Relaxed surfaces of Li7NbO6 (R3)

Miller indices refer to the conventional cell with roughly a = 5.6 Å, c = 14.8 Å. A slab's termination, or an adsorbate's site, needn't be the most stable one. Unless it was free, the lattice is the bulk crystal's, which may come from another functional.

A (11-26) slab (42 Li, 6 Nb and 36 O atoms), relaxed in r2SCAN+rVV10 with the first 28 atoms held:
84
Lattice="8.0007 0 0 -3.7956 8.7577 0 0 0 24.7163" pbc="T T F"
O 3.277 3.256 11.031
O 1.954 5.765 11.221
Li 0.549 7.092 11.232
O 4.204 0.27 11.328
Li 5.017 2.175 11.338
Li -1.646 6.185 11.331
Li 2.67 1.478 11.484
Nb 3.871 5.145 11.485
Li 0.647 0.029 11.634
O 7.255 1.465 11.602
Li -0.775 3.42 11.595
Li 1.521 3.886 11.569
O 4.621 6.953 11.808
O 5.663 4.384 11.865
O -0.518 6.812 12.851
O 1.954 0.564 13.041
Li 0.549 1.891 13.052
O 0.408 3.826 13.148
Li 6.354 0.983 13.151
Li 1.222 5.731 13.159
Li -1.126 5.035 13.305
Nb 0.075 8.701 13.305
O 3.459 5.022 13.422
Li 3.43 6.976 13.415
Li -2.275 7.443 13.39
Li 4.852 3.585 13.454
O 4.621 1.752 13.628
O 1.868 7.941 13.686
Li 1.426 3.075 7.152
O -1.039 5.087 7.383
O -2.189 7.463 7.748
Li 4.246 1.745 7.833
O 0.166 1.916 7.785
Li 5.208 5.695 7.815
Li 2.106 7.993 7.787
Li 1.557 0.55 7.892
O 3.043 3.117 7.948
Li -1.14 3.344 7.891
Nb -0.423 6.748 8.038
O 1.501 6.186 8.105
O 0.295 8.644 8.082
Li 2.829 4.907 8.168
O 5.762 2.247 9.237
Li 4.341 3.531 9.327
O 3.125 8.475 9.313
Li 2.107 2.675 9.513
O 4.162 5.499 9.479
Li -3.197 7.497 9.455
Nb -0.393 1.558 9.624
Li 5.209 0.428 9.685
Li 2.617 6.711 9.675
Li 0.732 5.125 9.786
O -0.622 6.593 9.884
Li -0.783 8.586 9.895
O 1.451 0.742 9.966
O 0.387 3.368 10.082
O -0.492 1.623 14.679
O 6.196 4.157 14.849
Li 4.747 5.321 14.9
O 4.613 7.317 14.882
Li 1.347 0.665 15.027
Li 2.568 4.517 14.987
Li 5.717 2.264 15.144
Nb 0.119 3.495 15.139
Li 3.038 8.649 15.11
O -0.433 8.529 15.205
Li 3.542 1.662 15.398
Li 1.019 7.271 15.354
O 0.872 5.371 15.453
O 1.895 2.737 15.646
O 3.741 5.218 16.587
O 4.732 2.152 16.742
Li -0.607 5.415 16.736
Nb 4.453 7.152 16.741
O 2.503 7.71 16.845
Li 3.363 3.344 16.915
Li 5.711 3.728 16.907
Li 2.046 5.87 16.874
Li -1.153 8.266 16.94
O -0.401 3.491 16.999
O 0.842 0.179 17.083
Li 0.738 2 17.235
Li 5.618 0.692 17.321
O -1.889 6.522 17.361

A (11-26) slab (63 Li, 9 Nb and 54 O atoms), relaxed in r2SCAN+rVV10 with the first 42 atoms held:
126
Lattice="8.0007 0 0 -3.7956 8.7577 0 0 0 30.1774" pbc="T T F"
O -0.518 6.812 12.851
O 1.954 0.564 13.041
Li 0.549 1.891 13.052
O 0.408 3.826 13.148
Li 6.354 0.983 13.151
Li 1.222 5.731 13.159
Li -1.126 5.035 13.305
Nb 0.075 8.701 13.305
O 3.459 5.022 13.422
Li 3.43 6.976 13.415
Li -2.275 7.443 13.39
Li 4.852 3.585 13.454
O 4.621 1.752 13.628
O 1.868 7.941 13.686
O -0.518 1.611 14.671
O 6.159 4.12 14.862
Li 4.754 5.447 14.873
Li 1.222 0.53 14.979
Li 2.559 4.54 14.972
O 4.613 7.382 14.968
Nb 0.075 3.5 15.126
Li 3.079 8.591 15.125
Li 3.43 1.775 15.236
Li 5.726 2.241 15.21
O -0.336 8.578 15.242
Li 1.056 7.142 15.274
O 0.826 5.308 15.448
O 1.868 2.739 15.506
O 3.687 5.167 16.492
Li 4.754 0.246 16.693
O 2.363 7.677 16.682
O 4.613 2.181 16.789
Li 5.427 4.086 16.799
Li -1.237 8.096 16.792
Li 3.079 3.39 16.945
Nb 4.28 7.056 16.946
Li 1.93 5.798 17.03
Li 1.056 1.94 17.095
O -0.336 3.377 17.063
Li -0.365 5.331 17.056
O 0.826 0.107 17.269
O -1.928 6.296 17.326
Li 1.439 3.057 7.145
O -1.021 5.074 7.415
Li 4.248 1.73 7.834
O 0.183 1.905 7.788
Li -1.146 3.313 7.847
Li 5.23 5.688 7.83
O -2.17 7.448 7.785
Li 2.11 7.998 7.797
Li 1.589 0.536 7.922
O 3.051 3.105 7.946
O 1.522 6.183 8.096
Nb -0.402 6.734 8.076
O 0.3 8.636 8.1
Li 2.84 4.897 8.152
O 5.777 2.246 9.205
Li 4.355 3.517 9.316
O 3.125 8.469 9.332
Li 2.116 2.674 9.514
O 4.17 5.486 9.473
Li -3.194 7.496 9.468
Nb -0.393 1.559 9.622
Li 5.205 0.44 9.697
Li 2.624 6.692 9.655
Li 0.739 5.098 9.819
O -0.569 6.58 9.926
Li -0.786 8.548 9.941
O 1.45 0.728 9.976
O 0.409 3.341 10.115
O 3.3 3.246 11.029
O 1.974 5.732 11.211
O 4.198 0.284 11.33
Li 0.675 7.087 11.297
Li 5.009 2.204 11.391
Li -1.635 6.169 11.368
Li 2.643 1.479 11.464
Nb 3.887 5.132 11.467
Li 0.605 0.026 11.621
O 7.232 1.457 11.605
Li -0.752 3.387 11.621
Li 1.535 3.863 11.618
O 4.637 6.939 11.807
O 5.671 4.368 11.862
O -0.108 8.721 18.322
O 2.366 2.496 18.491
Li 0.949 3.848 18.508
Li -1.24 2.948 18.614
O 0.862 5.74 18.601
Li -0.668 6.878 18.691
Li 1.596 7.613 18.71
Li 7.578 0.141 18.81
Li 1.94 0.613 18.758
Nb 4.271 1.878 18.789
Li 5.241 5.5 18.892
O 3.883 6.928 18.894
O 5.02 3.67 19.123
O 6.093 1.172 19.2
O -0.07 3.6 20.111
O 0.827 0.514 20.291
O -1.323 6.247 20.333
Li -2.89 7.258 20.322
Li -0.704 1.891 20.54
Li 1.775 2.573 20.461
Li 2.992 6.476 20.472
Li -1.831 4.303 20.64
O 3.762 1.609 20.695
Nb 0.585 5.448 20.688
O 1.295 7.348 20.845
Li 5.395 0.566 20.871
Li 4.007 3.572 20.948
Li -0.5 8.029 21.002
O 2.373 4.703 21.129
O 4.075 7.211 22.035
Nb 0.653 0.328 22.152
O 5.217 4.194 22.211
O 6.728 0.966 22.279
Li 3.864 5.357 22.385
Li -1.71 5.921 22.405
Li 2.348 7.836 22.384
Li 3.085 1.366 22.479
O 0.051 5.196 22.454
O 1.324 2.073 22.581
O -1.47 8.349 22.607
Li 1.33 3.889 22.704
Li 6.256 2.824 22.791
